Relaxed structures from a DFT study of the aqueous equilibrium [La(NH3)(H2O)7]³⁺ + H2O ⇌ [La(NH3)(OH)(H2O)7]²⁺ + H⁺

They can include metastable forms and fragments. Learned potentials proposed many of the starting structures.

A dissolved species with 12 outer waters (40 H, 1 La, 1 N and 19 O atoms, charge +2, singlet), relaxed in B3LYP-D4 in a continuum of water:
61
pbc="F F F"
La 0.658 0.167 0.272
N 1.672 -0.229 -2.218
H 2.574 0.24 -2.32
H 1.827 -1.213 -2.449
H 1.067 0.147 -2.951
O 0.232 -2.397 -0.223
O 0.93 2.635 -1.106
O 1.81 -1.162 2.213
O -1.451 0.387 -1.322
O -1.415 -0.468 1.827
O -0.058 2.304 1.303
O 3.172 0.827 0.47
H -0.348 -2.455 -1.021
H -0.27 -2.813 0.511
H 0.271 2.66 -1.836
H 0.454 2.852 -0.26
H 1.284 -1.626 2.903
H 2.401 -0.545 2.7
H -1.361 1.107 -1.994
H -2.258 0.588 -0.786
H -1.5 -1.448 1.867
H -1.267 -0.186 2.763
H -1.015 2.397 1.411
H 3.451 1.616 -0.054
H 3.393 1.005 1.411
O 3.265 0.959 3.216
H 3.936 1.063 3.906
H 2.476 1.496 3.492
O 0.168 1.009 -5.239
H 0.07 0.029 -5.119
H 1.12 1.161 -5.336
O 0.912 2.186 3.678
H 0.87 3.057 4.099
H 0.524 2.298 2.729
O -0.894 2.323 -3.146
H -0.508 1.875 -3.948
H -1.53 2.976 -3.474
O -3.417 0.821 0.509
H -2.811 0.316 1.106
H -4.224 0.289 0.448
O 3.602 2.934 -1.23
H 2.613 2.982 -1.26
H 3.891 3.782 -0.86
O -0.792 0.226 4.411
H -0.171 0.989 4.268
H -1.472 0.536 5.027
O -1.183 -3.208 2.037
H -0.712 -3.083 2.895
H -1.878 -3.863 2.193
O -3.758 -3.375 -2.655
H -4.172 -3.552 -1.796
H -4.416 -2.85 -3.137
O -1.322 -2.081 -2.459
H -2.201 -2.523 -2.509
H -1.49 -1.174 -2.105
O -0.137 -1.672 -4.878
H -0.6 -1.854 -4.019
H -0.701 -2.065 -5.56
O 0.227 -2.291 4.179
H -0.153 -1.421 4.45
H 0.613 -2.687 4.975

A dissolved species with 12 outer waters (42 H, 1 La, 1 N and 20 O atoms, charge +2, singlet), relaxed in B3LYP-D4 in a continuum of water:
64
pbc="F F F"
La -0.378 -0.536 0.606
N -2.162 -2.047 2.014
H -3.127 -1.766 1.832
H -2.089 -3.033 1.753
H -2.024 -2.006 3.026
O 0.701 -0.012 -1.919
O -2.375 -1.209 -0.945
O -0.185 0.567 3.061
O -2.626 0.882 1.081
O 0.044 2.162 0.263
O 2.274 -0.043 0.702
O 0.281 -2.666 -0.569
O 0.735 -2.225 2.333
H 1.4 -0.685 -1.941
H 0.122 -0.224 -2.694
H -3.015 -0.522 -1.236
H -2.163 -1.789 -1.707
H -0.576 1.467 3.058
H 0.781 0.678 3.244
H -3.131 1.089 0.265
H -2.441 1.733 1.522
H -0.319 2.556 -0.564
H 1.003 2.37 0.221
H 2.67 -0.773 0.17
H 2.561 0.805 0.295
H 0.13 -3.42 0.019
H 0.481 -2.106 3.271
H 1.695 -2.446 2.313
O 2.756 2.484 -0.224
H 3.429 3.123 0.052
H 2.644 2.579 -1.199
O -0.48 -1.547 4.778
H 0.021 -1.407 5.596
H -0.485 -0.672 4.325
O 2.524 0.502 3.364
H 3.011 1.335 3.445
H 2.588 0.256 2.409
O -0.653 3.286 -2.174
H 0.254 3.121 -2.529
H -0.781 4.246 -2.201
O -1.13 -2.923 -2.699
H -1.38 -3.841 -2.873
H -0.524 -2.913 -1.868
O -0.913 -0.616 -4.035
H -1.048 -1.545 -3.715
H -0.456 -0.686 -4.886
O -3.914 1.013 -1.388
H -4.863 1.009 -1.584
H -3.451 1.312 -2.22
O -2.448 1.679 -3.529
H -1.946 0.859 -3.732
H -1.794 2.282 -3.106
O -1.34 2.99 2.415
H -0.755 2.935 1.619
H -1.343 3.913 2.707
O 1.83 2.33 -2.77
H 1.488 1.428 -2.546
H 2.268 2.252 -3.631
O 2.838 -2.356 -0.595
H 3.243 -2.624 -1.432
H 1.832 -2.545 -0.657
O 3.382 -2.964 2.018
H 3.994 -2.289 2.349
H 3.334 -2.807 1.044

A dissolved species with 12 outer waters (42 H, 1 La, 1 N and 20 O atoms, charge +2, singlet), relaxed in B3LYP-D4 in a continuum of water:
64
pbc="F F F"
La -0.637 0.443 -0.077
N -2.9 -0.21 1.286
H -3.706 0.351 0.998
H -3.151 -1.187 1.121
H -2.807 -0.092 2.298
O -0.214 0.484 -2.927
O -1.807 -1.675 -1.121
O -0.793 1.923 2.062
O -2.701 1.608 -1.248
O 0.092 2.873 -0.722
O 2.021 0.666 0.858
O 1.32 -0.788 -1.179
O -0.133 -1.58 1.555
H 0.468 -0.135 -2.561
H -0.794 -0.041 -3.521
H -2.619 -1.372 -1.582
H -1.304 -2.175 -1.802
H -1.214 1.525 2.862
H -0.013 2.418 2.4
H -3.18 0.945 -1.803
H -2.418 2.304 -1.86
H 0.194 3.052 -1.687
H 0.937 3.158 -0.306
H 2.07 0.042 0.081
H 2.363 1.538 0.571
H 1.209 -1.742 -1.054
H 0.021 -1.399 2.519
H 0.648 -2.071 1.26
O 1.924 -2.998 -4.155
H 2.447 -2.249 -3.764
H 2.439 -3.796 -3.961
O -1.902 -1.092 -4.487
H -1.865 -1.124 -5.455
H -1.485 -1.928 -4.159
O 1.483 3.149 3.114
H 1.908 2.323 3.449
H 1.431 3.758 3.866
O 3.177 -0.85 -3.034
H 2.518 -0.781 -2.272
H 4.03 -1.055 -2.624
O 0.297 -0.97 4.155
H 0.479 -1.704 4.788
H 1.127 -0.444 4.068
O 2.436 0.615 3.513
H 2.396 0.507 2.527
H 3.347 0.413 3.772
O -0.609 -3.098 -3.197
H -0.899 -4.02 -3.264
H 0.338 -3.087 -3.503
O 0.653 -3.055 5.925
H 0.79 -3.901 5.469
H 1.42 -2.971 6.513
O -3.793 -0.456 -2.654
H -4.72 -0.663 -2.844
H -3.278 -0.67 -3.469
O -1.896 0.603 4.188
H -1.113 0.011 4.317
H -1.998 1.09 5.019
O 2.452 3.406 0.589
H 3.134 4.066 0.397
H 2.212 3.507 1.541
O 0.379 3.052 -3.456
H 0.163 2.086 -3.417
H -0.372 3.465 -3.91
